Relaxed structures: P63/mmc Tm(10-10) on I4/mcm Nb5Si3(100)

8 cells of Tm(10-10) on 3 of Nb5Si3(100), with [1-21-6] along [01-1]; the film is strained by +0.4% and −2.8% in the plane and +0.9% along its normal. The learned potential PET-MAD placed the film on the substrate, for up to three pairs of terminations. DFT then relaxed up to 6 Å on each side of the interface, with the rest of the substrate held and the rest of the film rigid, and the same atoms of each slab alone.

The interface (Nb90Si54Tm64), relaxed in r2SCAN+rVV10:
208
Lattice="5.0515 10.0308 0 -10.103 10.0308 0 0 0 40.32" pbc="T T F"
Nb -5.052 9.311 6.902
Nb 0 9.311 6.902
Nb -7.581 10.745 6.906
Nb -2.529 10.745 6.906
Nb 2.522 10.745 6.906
Nb -5.052 19.342 6.902
Si -2.53 3.23 7.346
Si -5.058 6.802 7.347
Si -0.007 6.802 7.347
Si -7.581 13.261 7.346
Si -2.53 13.261 7.346
Si -5.058 16.833 7.347
Nb 0.002 2.168 8.117
Nb -7.58 7.868 8.114
Nb -2.528 7.868 8.114
Nb 2.523 7.868 8.114
Nb -5.049 12.199 8.117
Nb 0.002 12.199 8.117
Nb -3.789 5.018 8.884
Nb -1.262 5.014 8.889
Nb 1.263 5.018 8.884
Nb -6.314 15.045 8.889
Nb -3.789 15.048 8.884
Nb -1.262 15.045 8.889
Si -8.84 10.031 8.996
Si -6.314 10.03 8.994
Si -3.788 10.031 8.996
Si -1.262 10.03 8.994
Si 1.263 10.031 8.996
Si 3.789 10.03 8.994
Nb -5.052 7.864 9.773
Nb 0 7.864 9.773
Nb -7.574 12.199 9.773
Nb -2.523 12.199 9.773
Nb 2.529 12.199 9.773
Nb -5.052 17.895 9.773
Si 0.003 3.369 10.554
Si -2.526 6.664 10.552
Si 2.525 6.664 10.552
Si -5.048 13.4 10.554
Si 0.003 13.4 10.554
Si -2.526 16.695 10.552
Nb 0.001 0.781 11.149
Nb -7.575 9.252 11.148
Nb -2.523 9.252 11.148
Nb 2.528 9.252 11.148
Nb -5.05 10.812 11.149
Nb 0.001 10.812 11.149
Nb -2.525 4.253 11.74
Nb -5.051 5.782 11.742
Nb 0 5.782 11.742
Nb -7.577 14.284 11.74
Nb -2.525 14.284 11.74
Nb -5.051 15.813 11.742
Si -5.051 8.381 12.299
Si 0 8.381 12.299
Si -7.577 11.681 12.299
Si -2.526 11.681 12.299
Si 2.526 11.681 12.299
Si -5.051 18.411 12.299
Nb 0 2.819 13.184
Nb -2.526 7.212 13.184
Nb 2.526 7.212 13.184
Nb -5.051 12.85 13.184
Nb 0 12.849 13.184
Nb -2.526 17.243 13.184
Si -3.789 5.015 13.949
Si -1.263 5.015 13.949
Si 1.263 5.015 13.949
Nb -8.84 10.031 13.949
Nb -6.314 10.031 13.949
Nb -3.789 10.031 13.949
Nb -1.263 10.031 13.949
Nb 1.263 10.031 13.949
Nb 3.789 10.031 13.949
Si -6.314 15.046 13.949
Si -3.789 15.046 13.949
Si -1.263 15.046 13.949
Nb -2.526 2.819 14.715
Nb -5.051 7.212 14.715
Nb 0 7.212 14.715
Nb -7.577 12.85 14.715
Nb -2.526 12.85 14.715
Nb -5.051 17.243 14.715
Si 0 1.65 15.599
Si -7.577 8.381 15.599
Si -2.526 8.381 15.599
Si 2.526 8.381 15.599
Si -5.051 11.681 15.599
Si 0 11.681 15.599
Nb -2.525 5.773 16.144
Nb -0.001 14.291 16.146
Nb 0.004 4.256 16.156
Nb 2.535 5.769 16.161
Nb -5.053 14.3 16.161
Nb -2.522 15.812 16.157
Nb -5.067 9.246 16.773
Nb -0.006 9.252 16.764
Nb -7.602 10.79 16.796
Nb -2.517 10.805 16.764
Nb 2.548 10.817 16.778
Nb -5.026 19.31 16.795
Si -2.515 3.369 17.325
Si -5.053 6.664 17.327
Si 0.01 6.671 17.327
Si -7.585 13.368 17.343
Si -2.538 13.397 17.326
Si -5.035 16.743 17.349
Nb -5.069 12.177 18.114
Nb 0.029 2.204 18.227
Nb -2.531 7.803 18.208
Nb -7.61 7.852 18.215
Nb 2.553 7.859 18.175
Nb -0.001 12.252 18.205
Si -3.78 10.016 18.927
Si -1.269 10.022 18.939
Si 1.251 10.04 18.91
Nb -6.303 15.05 18.913
Nb -3.787 5.012 18.955
Nb -1.234 5.011 18.955
Nb 1.306 5.044 18.97
Si -8.836 10.037 19.05
Si -6.348 10.047 18.965
Si 3.826 10.006 18.952
Nb -3.814 15.045 18.988
Nb -1.29 15.064 18.953
Nb -5.075 7.875 19.732
Nb -0.001 7.882 19.739
Nb -2.507 12.185 19.734
Nb 2.543 12.172 19.721
Nb -7.561 12.277 19.879
Nb -5.045 17.835 19.915
Si -5.007 13.215 20.431
Si 2.534 6.775 20.569
Si -2.511 16.743 20.64
Si 0.078 3.417 20.677
Si -2.481 6.573 20.692
Si -0.054 13.468 20.671
Nb 2.478 9.345 21.044
Nb 0.009 10.896 21.027
Nb -0.116 0.887 21.088
Nb -2.543 9.139 21.052
Nb -5.015 10.742 21.06
Nb -7.508 9.27 21.186
Tm -2.477 3.943 22.038
Tm -5.123 6.014 22.03
Tm -2.833 14.114 22.003
Tm 0.229 6.004 22.074
Tm -6.541 14.681 22.13
Tm -2.702 11.096 23.005
Tm -0.032 9.076 23.08
Tm -6.892 11.536 23.334
Tm 3.043 7.597 23.444
Tm -3.429 16.765 23.418
Tm -4.692 19.602 23.395
Tm -5.117 8.933 23.515
Tm 2.466 11.029 23.508
Tm 0.567 3.2 23.557
Tm -0.237 12.934 23.664
Tm -2.445 7.052 23.752
Tm -5.389 6.155 25.524
Tm -4.167 12.631 25.458
Tm -2.715 3.883 25.578
Tm -6.728 14.968 25.569
Tm 0.743 7.323 25.718
Tm -7.74 8.887 25.8
Tm -1.625 9.96 25.808
Tm -0.272 1.299 25.957
Tm 1.544 10.606 26.747
Tm -7.265 11.973 26.74
Tm -5.984 18.191 26.679
Tm -4.713 9.477 26.814
Tm -0.97 13.099 26.838
Tm -3.525 15.7 26.791
Tm 0.299 4.353 26.894
Tm -2.305 6.922 26.973
Tm -1.597 2.506 28.744
Tm -4.123 5.014 28.744
Tm 2.191 6.268 28.744
Tm -6.649 7.522 28.744
Tm -0.334 8.776 28.744
Tm -9.175 10.029 28.744
Tm -2.86 11.283 28.744
Tm -5.386 13.791 28.744
Tm 1.559 3.133 29.864
Tm -0.966 5.641 29.864
Tm -3.492 8.148 29.864
Tm 2.822 9.402 29.864
Tm -6.018 10.656 29.864
Tm 0.297 11.91 29.864
Tm -2.229 14.417 29.864
Tm -4.755 16.925 29.864
Tm -0.337 1.253 31.838
Tm -2.862 3.761 31.838
Tm -5.388 6.269 31.838
Tm 0.926 7.523 31.838
Tm -7.914 8.777 31.838
Tm -1.599 10.03 31.838
Tm -4.125 12.538 31.838
Tm -6.651 15.046 31.838
Tm 0.3 4.388 33.015
Tm -2.226 6.895 33.015
Tm 4.088 8.149 33.015
Tm -4.752 9.403 33.015
Tm 1.563 10.657 33.015
Tm -7.277 11.911 33.015
Tm -0.963 13.164 33.015
Tm -3.489 15.672 33.015

The strained slab of P63/mmc Tm(10-10) alone (Tm64), relaxed in r2SCAN+rVV10:
64
Lattice="5.0515 10.0308 0 -10.103 10.0308 0 0 0 24" pbc="T T F"
Tm -1.56 2.53 6.966
Tm -4.086 5.038 6.966
Tm 2.227 6.291 6.965
Tm -6.613 7.545 6.965
Tm -0.299 8.799 6.965
Tm -9.138 10.053 6.966
Tm -2.824 11.307 6.966
Tm -5.35 13.814 6.966
Tm -0.93 5.665 8.084
Tm -3.456 8.173 8.084
Tm 2.858 9.426 8.082
Tm -5.982 10.68 8.083
Tm 0.333 11.934 8.082
Tm -8.507 13.188 8.084
Tm -2.193 14.442 8.083
Tm -4.719 16.95 8.083
Tm -0.298 1.276 9.934
Tm -2.824 3.783 9.934
Tm -5.35 6.292 9.934
Tm 0.965 7.546 9.934
Tm -7.876 8.799 9.934
Tm -1.561 10.053 9.934
Tm -4.087 12.561 9.934
Tm -6.613 15.069 9.934
Tm 0.333 4.411 11.016
Tm -2.193 6.918 11.016
Tm -4.718 9.426 11.016
Tm 1.596 10.68 11.016
Tm -7.244 11.934 11.016
Tm -0.93 13.188 11.016
Tm -3.456 15.695 11.016
Tm -5.981 18.203 11.016
Tm -1.563 2.532 13.087
Tm -4.089 5.04 13.087
Tm 2.226 6.294 13.087
Tm -6.614 7.547 13.087
Tm -0.3 8.801 13.087
Tm -9.14 10.055 13.087
Tm -2.826 11.309 13.087
Tm -5.351 13.817 13.087
Tm -0.932 5.666 14.208
Tm -3.457 8.174 14.208
Tm 2.857 9.428 14.208
Tm -5.983 10.682 14.208
Tm 0.331 11.935 14.208
Tm -8.509 13.189 14.208
Tm -2.194 14.443 14.208
Tm -4.72 16.951 14.208
Tm -0.302 1.279 16.182
Tm -2.828 3.787 16.182
Tm -5.353 6.295 16.182
Tm 0.961 7.548 16.182
Tm -7.879 8.802 16.182
Tm -1.565 10.056 16.182
Tm -4.091 12.564 16.182
Tm -6.616 15.072 16.182
Tm 0.334 4.413 17.359
Tm -2.191 6.921 17.359
Tm -4.717 9.429 17.359
Tm 1.597 10.682 17.359
Tm -7.243 11.936 17.359
Tm -0.929 13.19 17.359
Tm -3.454 15.698 17.359
Tm -5.98 18.206 17.359

The interface (Nb90Si54Tm64), relaxed in r2SCAN+rVV10:
208
Lattice="5.0515 10.0308 0 -10.103 10.0308 0 0 0 40.32" pbc="T T F"
Nb 0.005 2.696 7.085
Nb -2.52 7.335 7.084
Nb 2.531 7.335 7.084
Nb -5.046 12.727 7.085
Nb 0.005 12.727 7.085
Nb -2.52 17.365 7.084
Si -3.784 5.016 7.51
Si -1.257 5.016 7.511
Si 1.268 5.016 7.51
Si -6.308 15.047 7.511
Si -3.784 15.047 7.51
Si -1.257 15.047 7.511
Nb -8.843 10.026 7.735
Nb -6.314 10.037 7.734
Nb -3.792 10.026 7.735
Nb -1.262 10.037 7.734
Nb 1.26 10.026 7.735
Nb 3.789 10.037 7.734
Nb -2.519 2.828 8.422
Nb -5.045 7.205 8.423
Nb 0.007 7.205 8.423
Nb -7.57 12.858 8.422
Nb -2.519 12.858 8.422
Nb -5.045 17.235 8.423
Si 0 1.645 9.365
Si -7.573 8.387 9.364
Si -2.521 8.387 9.364
Si 2.53 8.387 9.364
Si -5.051 11.676 9.365
Si 0 11.676 9.365
Nb 0.005 4.263 9.809
Nb -2.522 5.771 9.807
Nb 2.53 5.771 9.807
Nb -5.046 14.293 9.809
Nb 0.005 14.293 9.809
Nb -2.522 15.802 9.807
Nb -5.053 9.267 10.5
Nb -0.001 9.267 10.5
Nb -7.578 10.799 10.5
Nb -2.527 10.799 10.5
Nb 2.525 10.799 10.5
Nb -5.053 19.298 10.5
Si -2.527 3.377 11.009
Si -5.053 6.655 11.011
Si -0.002 6.655 11.011
Si -7.578 13.408 11.009
Si -2.527 13.408 11.009
Si -5.053 16.686 11.011
Nb 0 2.197 11.908
Nb -7.577 7.834 11.908
Nb -2.526 7.834 11.908
Nb 2.526 7.834 11.908
Nb -5.051 12.227 11.908
Nb 0 12.227 11.908
Nb -3.789 5.015 12.673
Nb -1.263 5.015 12.673
Nb 1.263 5.015 12.673
Si -8.84 10.031 12.673
Si -6.314 10.031 12.673
Si -3.789 10.031 12.673
Si -1.263 10.031 12.673
Si 1.263 10.031 12.673
Si 3.789 10.031 12.673
Nb -6.314 15.046 12.673
Nb -3.789 15.046 12.673
Nb -1.263 15.046 12.673
Nb -5.051 7.834 13.439
Nb 0 7.834 13.439
Nb -7.577 12.227 13.439
Nb -2.526 12.228 13.439
Nb 2.526 12.227 13.439
Nb -5.051 17.865 13.439
Si 0 3.365 14.324
Si -2.526 6.666 14.324
Si 2.526 6.666 14.324
Si -5.051 13.396 14.324
Si 0 13.396 14.324
Si -2.526 16.697 14.324
Nb 0 0.765 14.87
Nb -7.577 9.265 14.87
Nb -2.526 9.265 14.87
Nb 2.526 9.265 14.87
Nb -5.051 10.796 14.87
Nb 0 10.796 14.87
Nb -2.526 4.25 15.492
Nb -5.051 5.781 15.492
Nb 0 5.781 15.492
Nb -7.577 14.281 15.492
Nb -2.526 14.281 15.492
Nb -5.051 15.812 15.492
Si -5.043 8.366 16.039
Si -7.579 11.688 16.019
Si -2.519 11.694 16.038
Si -5.06 18.407 16.018
Si -0.012 8.368 16.066
Si 2.504 11.701 16.077
Nb -0.027 2.854 16.918
Nb -2.513 7.213 16.936
Nb 2.51 7.181 16.921
Nb -5.031 12.823 16.9
Nb 0.008 12.873 16.929
Nb -2.514 17.238 16.901
Nb -6.346 10.018 17.646
Si -6.283 14.997 17.633
Si -3.784 5.024 17.727
Si 1.265 5.005 17.737
Nb -8.873 10.044 17.653
Nb -3.802 10.034 17.652
Nb -1.273 10.039 17.686
Nb 1.245 10.027 17.718
Nb 3.757 10.001 17.67
Si -3.751 15.046 17.663
Si -1.248 15.059 17.711
Si -1.251 5.013 17.789
Nb -7.583 12.832 18.433
Nb -5.047 17.206 18.385
Nb -5.066 7.215 18.503
Nb -0.018 7.192 18.542
Nb -2.505 12.882 18.477
Nb -2.541 2.86 18.59
Si -0.027 1.706 19.337
Si -7.608 8.382 19.325
Si -5.123 11.623 19.325
Si 2.446 8.284 19.382
Si -2.532 8.454 19.395
Si -0.021 11.734 19.376
Nb -4.949 14.159 19.768
Nb 2.791 5.667 19.851
Nb -2.636 5.912 19.892
Nb -0.021 14.347 19.935
Nb -2.544 15.855 19.878
Nb 0.148 4.288 20.079
Nb 2.429 10.709 20.319
Nb -5.129 19.275 20.279
Nb -5.157 9.239 20.357
Nb -7.707 10.787 20.355
Nb -2.6 10.919 20.368
Nb -0.106 9.312 20.471
Si -5.041 16.566 20.943
Si 0.98 6.959 20.978
Si -7.29 13.293 21.05
Si -5.107 6.704 21.207
Si -2.652 13.474 21.164
Si -2.213 3.732 21.292
Tm -0.733 1.36 22.173
Tm -5.081 11.697 22.229
Tm 0.59 12.293 22.204
Tm -2.822 8.749 22.336
Tm -3.259 18.194 22.263
Tm 3.135 8.158 22.387
Tm -0.91 6.327 22.66
Tm 2.015 5.048 22.975
Tm -1.61 15.26 22.992
Tm -4.784 14.832 23.142
Tm -3.667 5.388 23.362
Tm 0.285 9.335 23.541
Tm -8.053 11.351 23.463
Tm -5.646 8.482 23.629
Tm -2.19 11.993 23.633
Tm -0.865 3.607 23.889
Tm -5.307 19.301 25.3
Tm 2.159 11.571 25.446
Tm -1.835 7.781 25.546
Tm -2.89 16.745 25.548
Tm -6.525 13.022 25.609
Tm -4.137 10.431 25.668
Tm -0.306 13.961 25.7
Tm 0.835 5.498 25.789
Tm -6.026 16.116 26.442
Tm -7.257 9.783 26.521
Tm -3.447 13.589 26.507
Tm 0.359 2.224 26.592
Tm -4.822 7.19 26.613
Tm 1.582 8.533 26.586
Tm -0.959 10.893 26.583
Tm -2.231 4.673 26.673
Tm -0.35 6.639 28.611
Tm -2.876 9.147 28.611
Tm 3.438 10.4 28.611
Tm -5.402 11.654 28.611
Tm 0.913 12.908 28.611
Tm -7.927 14.162 28.611
Tm -1.613 15.416 28.611
Tm -4.139 17.924 28.611
Tm -0.982 3.504 29.731
Tm -3.508 6.011 29.731
Tm 2.807 7.265 29.731
Tm -6.033 8.519 29.731
Tm 0.281 9.773 29.731
Tm -8.559 11.027 29.731
Tm -2.245 12.281 29.731
Tm -4.77 14.789 29.731
Tm 0.911 5.386 31.705
Tm -1.615 7.894 31.705
Tm -4.141 10.401 31.705
Tm 2.174 11.655 31.705
Tm -6.667 12.909 31.705
Tm -0.352 14.163 31.705
Tm -2.878 16.671 31.705
Tm -5.404 19.178 31.705
Tm 0.284 2.251 32.882
Tm -2.242 4.758 32.882
Tm -4.767 7.266 32.882
Tm 1.547 8.52 32.882
Tm -7.293 9.774 32.882
Tm -0.979 11.028 32.882
Tm -3.504 13.536 32.882
Tm -6.03 16.043 32.882

The interface (Nb90Si54Tm64), relaxed in r2SCAN+rVV10:
208
Lattice="5.0515 10.0308 0 -10.103 10.0308 0 0 0 40.32" pbc="T T F"
Si -0.003 1.534 6.93
Si -7.581 8.493 6.927
Si -2.529 8.493 6.927
Si 2.522 8.493 6.927
Si -5.054 11.565 6.93
Si -0.003 11.565 6.93
Nb 0 4.095 7.534
Nb -2.531 5.937 7.531
Nb 2.521 5.937 7.531
Nb -5.051 14.126 7.534
Nb 0 14.126 7.534
Nb -2.531 15.968 7.531
Nb -5.048 9.186 7.961
Nb 0.003 9.186 7.961
Nb -7.577 10.871 7.957
Nb -2.526 10.871 7.957
Nb 2.526 10.871 7.957
Nb -5.048 19.217 7.961
Si -2.526 3.43 8.497
Si -5.057 6.596 8.494
Si -0.005 6.596 8.494
Si -7.577 13.461 8.497
Si -2.526 13.461 8.497
Si -5.057 16.627 8.494
Nb 0.004 2.236 9.468
Nb -7.58 7.793 9.467
Nb -2.528 7.793 9.467
Nb 2.523 7.793 9.467
Nb -5.047 12.267 9.468
Nb 0.004 12.267 9.468
Si -8.839 10.03 10.145
Si -6.314 10.03 10.143
Si -3.787 10.03 10.145
Si -1.263 10.03 10.143
Si 1.264 10.03 10.145
Si 3.789 10.03 10.143
Nb -3.789 5.017 10.205
Nb -1.264 5.015 10.208
Nb 1.262 5.017 10.205
Nb -6.316 15.046 10.208
Nb -3.789 15.048 10.205
Nb -1.264 15.046 10.208
Nb -5.053 7.817 10.955
Nb -0.001 7.817 10.955
Nb -7.574 12.245 10.958
Nb -2.522 12.245 10.958
Nb 2.529 12.245 10.958
Nb -5.053 17.848 10.955
Si 0.003 3.367 11.845
Si -2.528 6.663 11.845
Si 2.524 6.663 11.845
Si -5.049 13.398 11.845
Si 0.003 13.398 11.845
Si -2.528 16.694 11.845
Nb 0 0.765 12.37
Nb -7.577 9.265 12.37
Nb -2.526 9.265 12.37
Nb 2.526 9.265 12.37
Nb -5.051 10.796 12.37
Nb 0 10.796 12.37
Nb -2.526 4.25 12.992
Nb -5.051 5.781 12.992
Nb 0 5.781 12.992
Nb -7.577 14.281 12.992
Nb -2.526 14.281 12.992
Nb -5.051 15.812 12.992
Si -5.051 8.381 13.539
Si 0 8.381 13.539
Si -7.577 11.681 13.539
Si -2.526 11.681 13.539
Si 2.526 11.681 13.539
Si -5.051 18.411 13.539
Nb 0 2.819 14.424
Nb -2.526 7.212 14.424
Nb 2.526 7.212 14.424
Nb -5.051 12.85 14.424
Nb 0 12.849 14.424
Nb -2.526 17.243 14.424
Si -3.789 5.015 15.189
Si -1.263 5.015 15.189
Si 1.263 5.015 15.189
Nb -8.84 10.031 15.189
Nb -6.314 10.031 15.189
Nb -3.789 10.031 15.189
Nb -1.263 10.031 15.189
Nb 1.263 10.031 15.189
Nb 3.789 10.031 15.189
Si -6.314 15.046 15.189
Si -3.789 15.046 15.189
Si -1.263 15.046 15.189
Nb -2.522 2.805 15.948
Nb -7.577 12.848 15.949
Nb -5.055 7.219 15.956
Nb 0.008 7.213 15.956
Nb -2.532 12.848 15.962
Nb -5.045 17.25 15.961
Si 2.531 8.38 16.835
Si -5.057 11.693 16.835
Si -0.008 1.648 16.872
Si -7.57 8.385 16.858
Si -2.529 8.379 16.861
Si 0.01 11.675 16.872
Nb 0.001 4.252 17.393
Nb -2.527 5.769 17.391
Nb 2.537 5.781 17.381
Nb -5.043 14.3 17.378
Nb -0.008 14.274 17.398
Nb -2.527 15.81 17.393
Nb -5.043 9.297 18.033
Nb -7.587 10.806 18.025
Nb -2.5 10.785 18.048
Nb -0.02 9.272 18.052
Nb 2.529 10.735 18.087
Nb -5.04 19.312 18.056
Si -2.508 3.296 18.504
Si -5.057 6.688 18.529
Si 0.056 6.681 18.518
Si -7.625 13.414 18.513
Si -2.494 13.378 18.543
Si -5.028 16.712 18.546
Nb 2.568 7.776 19.376
Nb -5.032 12.323 19.386
Nb -0.026 2.204 19.5
Nb -7.511 7.845 19.471
Nb -2.583 7.845 19.463
Nb 0.033 12.183 19.507
Nb -1.299 5.046 20.038
Nb -3.809 4.944 20.061
Nb -3.783 15.013 20.126
Nb -6.341 15.056 20.132
Nb 1.251 5.048 20.227
Si -6.275 10.145 20.229
Nb -1.241 15.042 20.167
Si 1.29 9.901 20.319
Si -8.787 10.032 20.259
Si -1.318 10.014 20.315
Si -3.818 10.127 20.3
Si 3.804 9.957 20.414
Nb -0.195 7.74 20.918
Nb -5.06 7.866 20.914
Nb 2.473 12.223 20.932
Nb -7.612 12.334 20.877
Nb -2.446 12.287 20.952
Nb -4.86 17.801 20.963
Tm 2.532 7.961 22.383
Tm -5.28 11.734 22.536
Tm 0.412 1.114 22.634
Tm -3.18 6.43 22.581
Tm -7.234 9.038 22.593
Tm -0.008 10.491 22.736
Tm -0.982 4.016 22.77
Tm -5.029 15.232 22.898
Tm -2.9 9.494 22.974
Tm 0.496 13.576 23.053
Tm -1.836 15.997 23.174
Tm 2.122 4.266 23.587
Tm -2.61 12.846 23.828
Tm -0.319 7.157 23.876
Tm 2.787 11.171 23.931
Tm -4.76 18.286 24.066
Tm -5.064 7.96 25.289
Tm -7.623 10.665 25.425
Tm -2.622 5.319 25.62
Tm -0.054 2.921 25.782
Tm 1.307 9.128 25.837
Tm -1.013 11.411 25.798
Tm -4.124 14.478 25.816
Tm -6.625 16.586 25.809
Tm -4.398 11.077 26.528
Tm -0.767 14.79 26.475
Tm -1.963 8.449 26.564
Tm -3.103 17.432 26.593
Tm 0.505 5.964 26.767
Tm 4.431 9.824 26.751
Tm 1.861 12.325 26.813
Tm -7.036 13.551 26.847
Tm -1.317 4.157 28.709
Tm -3.843 6.665 28.709
Tm 2.471 7.919 28.709
Tm -6.369 9.172 28.709
Tm -0.054 10.426 28.709
Tm -8.895 11.68 28.709
Tm -2.58 12.934 28.709
Tm -5.106 15.442 28.709
Tm 1.84 4.784 29.83
Tm -0.686 7.291 29.83
Tm -3.212 9.799 29.83
Tm 3.103 11.053 29.83
Tm -5.738 12.307 29.83
Tm 0.577 13.56 29.83
Tm -1.949 16.068 29.83
Tm -4.475 18.576 29.83
Tm -0.056 2.904 31.804
Tm -2.582 5.412 31.804
Tm -5.108 7.919 31.804
Tm 1.206 9.173 31.804
Tm -7.634 10.427 31.804
Tm -1.319 11.681 31.804
Tm -3.845 14.189 31.804
Tm -6.371 16.696 31.804
Tm 0.58 6.038 32.981
Tm -1.946 8.546 32.981
Tm 4.368 9.8 32.981
Tm -4.472 11.054 32.981
Tm 1.843 12.307 32.981
Tm -6.997 13.561 32.981
Tm -0.683 14.815 32.981
Tm -3.209 17.323 32.981
